Relaxed surfaces of YFeCoGe2 (I-4m2)

Miller indices refer to the conventional cell with roughly a = 4.0 Å, c = 10.6 Å. A slab's termination, or an adsorbate's site, needn't be the most stable one. Unless it was free, the lattice is the bulk crystal's, which may come from another functional.

A (001) slab (4 Co, 4 Fe, 8 Ge and 4 Y atoms), relaxed in RPBE with the first 12 atoms held:
20
Lattice="5.7045 0 0 0 5.7057 0 0 0 24.0391" pbc="T T F"
Ge 0 0 6.493
Ge 2.852 2.853 6.493
Fe 1.426 1.426 7.64
Fe 4.278 4.279 7.64
Co 4.278 1.426 7.657
Co 1.426 4.279 7.657
Ge 2.852 0 8.795
Ge 0 2.853 8.795
Y 0 0 10.111
Y 2.852 2.853 10.111
Ge 2.852 0 11.428
Ge 0 2.853 11.428
Co 1.426 1.426 12.657
Fe 4.278 1.426 12.665
Fe 1.426 4.279 12.665
Co 4.278 4.279 12.657
Ge 0 0 13.998
Ge 2.852 2.853 13.998
Y 2.852 0 14.725
Y 0 2.853 14.725

A (001) slab (4 Co, 4 Fe, 8 Ge and 4 Y atoms), relaxed in RPBE with the first 12 atoms held:
20
Lattice="5.7045 0 0 0 5.7057 0 0 0 24.0391" pbc="T T F"
Y 2.852 0 6.841
Y 0 2.853 6.841
Ge 0 0 7.571
Ge 2.852 2.853 7.571
Co 1.426 1.426 8.914
Fe 4.278 1.426 8.914
Fe 1.426 4.279 8.914
Co 4.278 4.279 8.914
Ge 2.852 0 10.111
Ge 0 2.853 10.111
Y 0 0 11.428
Y 2.852 2.853 11.428
Ge 2.852 0 12.755
Ge 0 2.853 12.755
Fe 1.426 1.426 13.909
Co 4.278 1.426 13.892
Co 1.426 4.279 13.892
Fe 4.278 4.279 13.909
Ge 0 0 15.056
Ge 2.852 2.853 15.056

A (001) slab with H added as an adsorbate (4 Co, 4 Fe, 8 Ge, 1 H and 4 Y atoms), relaxed in RPBE with the first 12 atoms held:
21
Lattice="5.7045 0 0 0 5.7057 0 0 0 24.0391" pbc="T T F"
Ge 0 0 6.493
Ge 2.852 2.853 6.493
Fe 1.426 1.426 7.64
Fe 4.278 4.279 7.64
Co 4.278 1.426 7.657
Co 1.426 4.279 7.657
Ge 2.852 0 8.795
Ge 0 2.853 8.795
Y 0 0 10.111
Y 2.852 2.853 10.111
Ge 2.852 0 11.428
Ge 0 2.853 11.428
Co 1.426 1.426 12.645
Fe 1.426 4.279 12.581
Co 4.278 4.279 12.645
Fe 4.278 1.426 12.699
Ge 2.782 2.923 13.934
Ge 0.07 5.636 13.934
Y 3.002 0.15 14.85
Y 5.554 2.703 14.85
H 4.278 1.426 16.176

A (001) slab with H added as an adsorbate (4 Co, 4 Fe, 8 Ge, 1 H and 4 Y atoms), relaxed in RPBE with the first 12 atoms held:
21
Lattice="5.7045 0 0 0 5.7057 0 0 0 24.0391" pbc="T T F"
Y 2.852 0 6.841
Y 0 2.853 6.841
Ge 0 0 7.571
Ge 2.852 2.853 7.571
Co 1.426 1.426 8.914
Fe 4.278 1.426 8.914
Fe 1.426 4.279 8.914
Co 4.278 4.279 8.914
Ge 2.852 0 10.111
Ge 0 2.853 10.111
Y 0 0 11.428
Y 2.852 2.853 11.428
Ge 0.005 2.854 12.722
Ge 2.823 0.002 12.774
Co 4.284 1.418 13.874
Fe 4.283 4.294 13.893
Fe 1.439 1.476 14.004
Co 1.436 4.239 13.981
H 1.084 2.873 14.894
Ge 5.699 0.008 15.073
Ge 3.033 2.848 15.186

A (001) slab with H added as an adsorbate (4 Co, 4 Fe, 8 Ge, 1 H and 4 Y atoms), relaxed in RPBE with the first 12 atoms held:
21
Lattice="5.7045 0 0 0 5.7057 0 0 0 24.0391" pbc="T T F"
Y 2.852 0 6.841
Y 0 2.853 6.841
Ge 0 0 7.571
Ge 2.852 2.853 7.571
Co 1.426 1.426 8.914
Fe 4.278 1.426 8.914
Fe 1.426 4.279 8.914
Co 4.278 4.279 8.914
Ge 2.852 0 10.111
Ge 0 2.853 10.111
Y 0 0 11.428
Y 2.852 2.853 11.428
Ge 2.836 0.017 12.757
Ge 0.017 2.837 12.757
Co 4.279 1.427 13.896
Co 1.427 4.28 13.896
Fe 4.279 4.28 13.886
Fe 1.427 1.427 14
Ge 2.873 2.874 15.063
Ge 5.685 5.686 15.061
H 1.429 1.43 15.559

A (001) slab with N added as an adsorbate (4 Co, 4 Fe, 8 Ge, 1 N and 4 Y atoms), relaxed in RPBE with the first 12 atoms held:
21
Lattice="5.7045 0 0 0 5.7057 0 0 0 24.0391" pbc="T T F"
Ge 0 0 6.493
Ge 2.852 2.853 6.493
Fe 1.426 1.426 7.64
Fe 4.278 4.279 7.64
Co 4.278 1.426 7.657
Co 1.426 4.279 7.657
Ge 2.852 0 8.795
Ge 0 2.853 8.795
Y 0 0 10.111
Y 2.852 2.853 10.111
Ge 2.852 0 11.428
Ge 0 2.853 11.428
Co 1.456 1.457 12.65
Fe 4.237 1.462 12.644
Fe 1.462 4.238 12.644
Co 4.227 4.227 12.584
Ge 0.022 0.022 13.781
Ge 2.827 2.827 14.045
Y 5.675 3.098 14.951
Y 3.097 5.677 14.951
N 5.164 5.165 15.594

A (001) slab with N added as an adsorbate (4 Co, 4 Fe, 8 Ge, 1 N and 4 Y atoms), relaxed in RPBE with the first 12 atoms held:
21
Lattice="5.7045 0 0 0 5.7057 0 0 0 24.0391" pbc="T T F"
Ge 0 0 6.493
Ge 2.852 2.853 6.493
Fe 1.426 1.426 7.64
Fe 4.278 4.279 7.64
Co 4.278 1.426 7.657
Co 1.426 4.279 7.657
Ge 2.852 0 8.795
Ge 0 2.853 8.795
Y 0 0 10.111
Y 2.852 2.853 10.111
Ge 2.852 0 11.428
Ge 0 2.853 11.428
Co 1.488 1.488 12.633
Fe 4.212 1.493 12.628
Fe 1.493 4.213 12.628
Co 4.217 4.218 12.633
Ge 0 0 13.739
Ge 2.852 2.853 14.105
Y 2.852 0 14.942
Y 0 2.853 14.942
N 0 0 15.624
